Relaxed point defects in Zr3TiN4 (R-3m)

Each is one defect in a periodic cell, named by the atoms that it adds and removes. Nearby atoms may have rearranged, and its site needn't be the most stable one. Unless it was free, the lattice is the bulk crystal's, which may come from another functional.

One interstitial H atom (HN28Ti7Zr21), relaxed in r2SCAN with the lattice free:
57
Lattice="-7.9919 -2.7685 0 6.3935 -5.5369 0 -19.1805 3.6913 10.3798" pbc="T T T"
N -1.577 -6.462 1.323
N -4.791 -6.445 1.323
N -3.194 -3.684 1.323
N 0.02 -3.672 1.323
N -4.781 -0.927 1.323
N -1.573 -0.909 1.323
N -6.379 -3.683 1.482
Zr -7.989 -4.609 2.692
Zr -4.773 -4.615 2.692
Zr -1.584 -4.606 2.682
Zr -12.774 -1.838 2.672
Zr -9.576 -1.836 2.672
Zr -6.376 -1.826 2.692
Zr -3.181 -1.839 2.672
N -9.583 -5.53 3.999
N -6.382 -5.528 3.994
N -11.174 -2.76 3.997
N -7.975 -2.758 3.994
N -4.78 -2.764 3.994
N -9.571 0.003 3.999
N -6.377 0.014 3.999
Ti -12.772 -3.676 5.177
Ti -9.583 -3.686 5.177
Ti -6.379 -3.683 5.184
Ti -3.174 -3.685 5.164
Ti -14.376 -0.921 5.164
Ti -11.169 -0.919 5.177
Ti -7.981 -0.907 5.164
N -14.366 -4.604 6.346
N -14.376 0.934 6.346
N -11.175 0.926 6.346
N -11.174 -4.593 6.358
N -15.969 -1.838 6.351
N -12.762 -1.844 6.358
N -9.587 -1.844 6.358
Zr -17.57 -2.754 7.657
Zr -14.376 -2.766 7.657
Zr -11.174 -2.76 7.695
Zr -7.971 -2.756 7.66
Zr -19.165 0 7.66
Zr -15.963 0.007 7.657
Zr -12.78 0.011 7.66
N -15.981 -3.688 9.024
N -19.165 -3.567 8.967
N -20.765 -0.915 9.013
N -17.566 -0.902 9.024
N -14.361 -0.923 9.024
N -19.267 1.796 8.967
N -15.869 1.795 8.967
H -17.568 2.777 9.721
Zr -22.357 -1.845 10.362
Zr -19.163 -1.829 10.362
Zr -15.969 -1.838 10.363
Zr -23.99 0.921 10.358
Zr -20.774 0.929 10.362
Zr -17.562 0.96 10.358
Zr -19.144 3.679 10.358

One interstitial O atom (N36OTi9Zr27), relaxed in r2SCAN with the lattice free:
73
Lattice="-4.8144 -8.3327 -0.0028 -9.6289 0 0 4.8144 -0.9294 -10.3951" pbc="T T T"
Zr -6.375 -9.237 -10.391
Zr -0.02 -9.237 -10.391
Zr -3.197 -3.746 -10.395
N -6.396 -7.427 -9.063
N -3.197 -7.408 -9.064
N 0.002 -7.427 -9.063
N -4.783 -4.625 -9.066
N -1.611 -4.625 -9.066
N 1.617 -4.625 -9.065
N 0.001 -1.834 -9.059
N 3.233 -1.834 -9.059
N -3.197 -1.846 -8.78
Zr -8.012 -8.311 -7.689
Zr -4.796 -8.328 -7.705
Zr -1.598 -8.328 -7.705
Zr -6.404 -5.556 -7.718
Zr 0.01 -5.556 -7.718
Zr -3.197 -5.548 -7.704
Zr -4.812 -2.787 -7.693
Zr -1.582 -2.787 -7.693
Zr 1.617 -2.771 -7.708
N -8.012 -6.467 -6.388
N -4.805 -6.482 -6.396
N -1.59 -6.482 -6.396
N -6.417 -3.706 -6.388
N -3.197 -3.7 -6.387
N 0.023 -3.706 -6.388
N -4.806 -0.922 -6.392
N -1.588 -0.922 -6.392
N 1.617 -0.926 -6.398
Ti -9.602 -7.384 -5.207
Ti -6.421 -7.384 -5.207
Ti -3.197 -7.406 -5.241
Ti -8.012 -4.651 -5.232
Ti -4.79 -4.631 -5.229
Ti -1.604 -4.631 -5.229
Ti -3.197 -1.87 -5.218
Ti -6.419 -1.843 -5.204
Ti 0.025 -1.843 -5.204
N -11.238 -8.341 -4.021
N -8.012 -8.318 -4.037
N -4.785 -8.341 -4.021
N -9.612 -5.554 -4.036
N -6.411 -5.554 -4.036
N -3.197 -5.543 -4.034
N -8.012 -2.752 -4.021
N -4.801 -2.78 -4.036
N -1.594 -2.78 -4.036
Zr -11.213 -6.472 -2.739
Zr -8.012 -6.478 -2.699
Zr -4.81 -6.472 -2.739
Zr -9.619 -3.71 -2.737
Zr -6.404 -3.71 -2.737
Zr -3.197 -3.693 -2.702
Zr -8.012 -0.918 -2.726
Zr -4.784 -0.921 -2.734
Zr -1.611 -0.921 -2.734
N -12.826 -7.126 -1.467
N -9.862 -1.988 -1.464
N -6.161 -1.988 -1.464
N -11.222 -4.625 -1.372
N -8.012 -4.613 -1.354
N -4.801 -4.625 -1.372
N -3.197 -1.854 -1.368
N -9.629 -7.407 -1.35
N -6.394 -7.407 -1.35
O -8.012 -0.925 -0.688
Zr -12.826 -5.548 -0.006
Zr -9.625 -5.543 -0.015
Zr -6.398 -5.543 -0.015
Zr -11.229 -2.774 -0.001
Zr -4.795 -2.774 -0.001
Zr -3.197 -0.013 -0.021

One interstitial C atom (CN36Ti9Zr27), relaxed in r2SCAN with the lattice free:
73
Lattice="-4.8156 -8.3397 -0.0013 -9.6312 0 0 4.8156 -0.9283 -10.3836" pbc="T T T"
Zr -6.403 -9.255 -10.359
Zr -3.225 -9.255 -10.359
Zr -8.024 -6.489 -10.373
Zr -1.604 -6.489 -10.373
Zr 0.002 -3.719 -10.38
Zr -4.814 -6.504 -10.348
Zr -6.403 -3.709 -10.334
Zr -3.225 -3.709 -10.334
Zr -4.814 -0.941 -10.339
N -6.427 -7.418 -9.024
N -3.201 -7.418 -9.024
N 0.002 -7.404 -9.014
N -4.814 -4.59 -8.964
N -1.593 -4.638 -9.018
N 1.596 -4.638 -9.018
N -3.245 -1.88 -8.969
N 0.002 -1.87 -9.026
N 3.249 -1.88 -8.969
Zr -8.005 -8.339 -7.705
Zr -4.814 -8.342 -7.668
Zr -1.623 -8.339 -7.705
Zr -6.415 -5.584 -7.708
Zr -3.213 -5.584 -7.708
Zr 0.002 -5.564 -7.658
Zr -1.588 -2.772 -7.703
Zr 1.591 -2.772 -7.703
Zr -4.814 -2.782 -7.464
N -8.023 -6.491 -6.359
N -1.605 -6.491 -6.359
N -6.655 -3.844 -6.437
N -2.973 -3.844 -6.437
N 0.002 -3.712 -6.361
N -4.814 -0.662 -6.436
N -4.814 -6.514 -6.34
N -1.582 -0.917 -6.342
N 1.585 -0.917 -6.342
N -4.814 -2.784 -5.334
Ti -9.63 -7.419 -5.184
Ti -6.455 -7.398 -5.182
Ti -3.173 -7.398 -5.182
Ti -8.025 -4.632 -5.169
Ti -1.603 -4.632 -5.169
Ti 0.002 -1.902 -5.193
Ti -4.814 -4.802 -5.133
Ti -6.57 -1.783 -5.13
Ti -3.058 -1.783 -5.13
N -11.256 -8.33 -3.974
N -8.003 -8.33 -3.974
N -4.814 -8.343 -3.956
N -9.63 -5.565 -3.983
N -6.424 -5.589 -3.982
N -3.204 -5.589 -3.982
N -8.047 -2.773 -3.974
C -4.814 -2.786 -3.98
N -1.582 -2.773 -3.974
Zr -11.24 -6.491 -2.646
Zr -8.019 -6.491 -2.646
Zr -4.814 -6.49 -2.626
Zr -9.63 -3.7 -2.639
Zr -6.428 -3.722 -2.62
Zr -3.201 -3.722 -2.62
Zr -8.037 -0.929 -2.622
Zr -4.814 -0.913 -2.623
Zr -1.591 -0.929 -2.622
N -12.842 -7.423 -1.312
N -9.63 -7.395 -1.331
N -6.417 -7.423 -1.312
N -11.216 -4.641 -1.308
N -8.043 -4.641 -1.308
N -4.814 -4.644 -1.305
N -9.63 -1.853 -1.309
N -6.431 -1.851 -1.306
N -3.197 -1.851 -1.306

One interstitial B atom (BN36Ti9Zr27), relaxed in r2SCAN with the lattice free:
73
Lattice="-0.0031 -7.356 10.3804 4.7794 -0.918 -10.3807 19.1978 -1.7863 -20.729" pbc="T T T"
Ti 21.899 -3.906 -26.03
Zr 17.607 -2.703 -23.388
N 19.195 -3.641 -22.075
Zr 17.579 -4.555 -20.718
N 20.775 -8.221 -19.383
N 19.189 -5.482 -19.382
N 14.36 -2.721 -19.403
N 17.587 -2.718 -19.387
Zr 17.566 -6.392 -18.053
Zr 15.953 -3.673 -18.128
N 14.355 -4.581 -16.756
N 17.534 -4.612 -16.752
N 15.918 -1.824 -16.758
N 19.188 -7.308 -16.721
N 12.81 -1.8 -16.748
Ti 11.4 -2.729 -15.551
Ti 14.312 -2.724 -15.553
Ti 17.603 -8.218 -15.516
Ti 15.953 -5.566 -15.545
Ti 19.217 -5.51 -15.55
N 19.189 -9.152 -14.359
N 17.592 -6.39 -14.355
N 12.8 -3.657 -14.35
N 15.888 -3.696 -14.327
Zr 16.01 -7.311 -13.012
Zr 19.214 -7.294 -13.042
Zr 14.374 -4.574 -13.048
Zr 9.661 -1.768 -12.905
N 14.391 -8.201 -11.652
N 17.622 -8.213 -11.676
N 12.776 -5.5 -11.708
N 16.001 -5.464 -11.679
N 11.237 -2.748 -11.671
Zr 9.586 -3.651 -10.375
Zr 4.787 -0.931 -10.36
Zr 7.992 -0.906 -10.378
Zr 15.998 -9.156 -10.345
Zr 14.395 -6.4 -10.336
N 12.774 -7.332 -9.018
N 7.983 -4.59 -9.04
N 11.181 -4.605 -9.044
N 6.391 -1.821 -9.019
Zr 11.172 -8.261 -7.685
Zr 14.392 -8.251 -7.659
Zr 9.571 -5.506 -7.69
Zr 4.775 -2.777 -7.709
Zr 7.972 -2.75 -7.695
N 7.993 -6.437 -6.354
N 11.214 -6.402 -6.372
N 6.388 -3.653 -6.345
N 4.833 -0.892 -6.225
Ti 9.699 -7.157 -5.17
Ti 7.974 -4.597 -5.186
B 4.406 -1.141 -4.824
N 4.678 -2.497 -4.138
N 11.268 -8.21 -3.963
N 6.395 -5.504 -4.005
N 9.597 -5.475 -3.973
Zr 7.997 -6.434 -2.667
Zr 3.212 -3.666 -2.665
Zr 6.382 -3.651 -2.682
Zr 1.625 -0.9 -2.667
N 6.369 -7.344 -1.321
N 4.794 -4.593 -1.323
N 3.205 -1.832 -1.335
Zr 3.196 -5.518 0.009
Zr 6.391 -5.507 -0.008
Zr 1.59 -2.744 0.01
N 4.791 -6.432 1.358
Zr 3.172 -7.359 2.678
Zr 1.605 -4.587 2.701
Ti 1.585 -6.399 5.19
N 3.351 -7.59 6.227
